Relaxed structures: P63/mmc Pt2B(0001) on F-43m ZnS(110)

11 cells of Pt2B(0001) on 4 of ZnS(110), with [5-4-10] along [1-10]; the film is strained by +3.4% and −3.1% in the plane and −0.1% along its normal. The learned potential PET-MAD placed the film on the substrate, for up to three pairs of terminations. DFT then relaxed up to 6 Å on each side of the interface, with the rest of the substrate held and the rest of the film rigid, and the same atoms of each slab alone.

The strained slab of P63/mmc Pt2B(0001) alone (33 B and 66 Pt atoms), relaxed in r2SCAN+rVV10:
99
Lattice="7.595 0 0 0 10.7409 0 0 0 26.88" pbc="T T F"
Pt 5.995 0.788 6.878
Pt 1.162 1.767 6.878
Pt 3.923 2.743 6.878
Pt 6.684 3.718 6.878
Pt 1.852 4.696 6.877
Pt 4.614 5.672 6.877
Pt 7.375 6.647 6.878
Pt 2.542 7.624 6.878
Pt 5.304 8.602 6.878
Pt 0.471 9.577 6.878
Pt 3.233 10.555 6.878
B 0.074 0.481 8.239
B 2.836 1.458 8.241
B 5.598 2.433 8.241
B 0.765 3.41 8.241
B 3.527 4.387 8.239
B 6.288 5.363 8.241
B 1.456 6.34 8.241
B 4.217 7.316 8.241
B 6.979 8.293 8.24
B 2.146 9.269 8.24
B 4.908 10.245 8.241
Pt 6.019 0.798 9.689
Pt 1.186 1.773 9.689
Pt 3.948 2.75 9.688
Pt 6.71 3.728 9.689
Pt 1.876 4.703 9.688
Pt 4.638 5.679 9.688
Pt 7.401 6.657 9.688
Pt 2.567 7.634 9.689
Pt 5.329 8.609 9.689
Pt 0.495 9.586 9.688
Pt 3.257 10.561 9.688
Pt 0.136 0.496 12.057
Pt 2.898 1.472 12.057
Pt 5.66 2.449 12.057
Pt 0.827 3.425 12.057
Pt 3.589 4.402 12.057
Pt 6.35 5.378 12.057
Pt 1.517 6.354 12.057
Pt 4.279 7.331 12.057
Pt 7.041 8.307 12.057
Pt 2.208 9.284 12.057
Pt 4.97 10.26 12.057
B 6.07 0.804 13.442
B 1.237 1.78 13.442
B 3.999 2.757 13.442
B 6.76 3.733 13.442
B 1.927 4.71 13.442
B 4.689 5.686 13.442
B 7.451 6.663 13.442
B 2.618 7.639 13.442
B 5.38 8.616 13.442
B 0.546 9.592 13.442
B 3.308 10.569 13.442
Pt 0.139 0.497 14.825
Pt 2.9 1.474 14.825
Pt 5.662 2.45 14.825
Pt 0.829 3.427 14.825
Pt 3.591 4.403 14.825
Pt 6.353 5.38 14.825
Pt 1.519 6.356 14.825
Pt 4.281 7.333 14.825
Pt 7.043 8.309 14.825
Pt 2.21 9.286 14.825
Pt 4.972 10.262 14.825
Pt 6.039 0.792 17.191
Pt 1.206 1.768 17.191
Pt 3.967 2.745 17.191
Pt 6.729 3.721 17.191
Pt 1.896 4.698 17.191
Pt 4.658 5.674 17.191
Pt 7.42 6.651 17.191
Pt 2.587 7.627 17.191
Pt 5.348 8.604 17.191
Pt 0.515 9.58 17.191
Pt 3.277 10.556 17.191
B 0.102 0.486 18.64
B 2.864 1.462 18.64
B 5.626 2.439 18.64
B 0.792 3.415 18.64
B 3.554 4.392 18.64
B 6.316 5.368 18.64
B 1.483 6.345 18.64
B 4.245 7.321 18.64
B 7.006 8.298 18.64
B 2.173 9.274 18.64
B 4.935 10.251 18.64
Pt 6.027 0.799 19.975
Pt 1.194 1.776 19.975
Pt 3.956 2.752 19.975
Pt 6.718 3.728 19.975
Pt 1.884 4.705 19.975
Pt 4.646 5.681 19.975
Pt 7.408 6.658 19.975
Pt 2.575 7.634 19.975
Pt 5.337 8.611 19.975
Pt 0.503 9.587 19.975
Pt 3.265 10.563 19.975
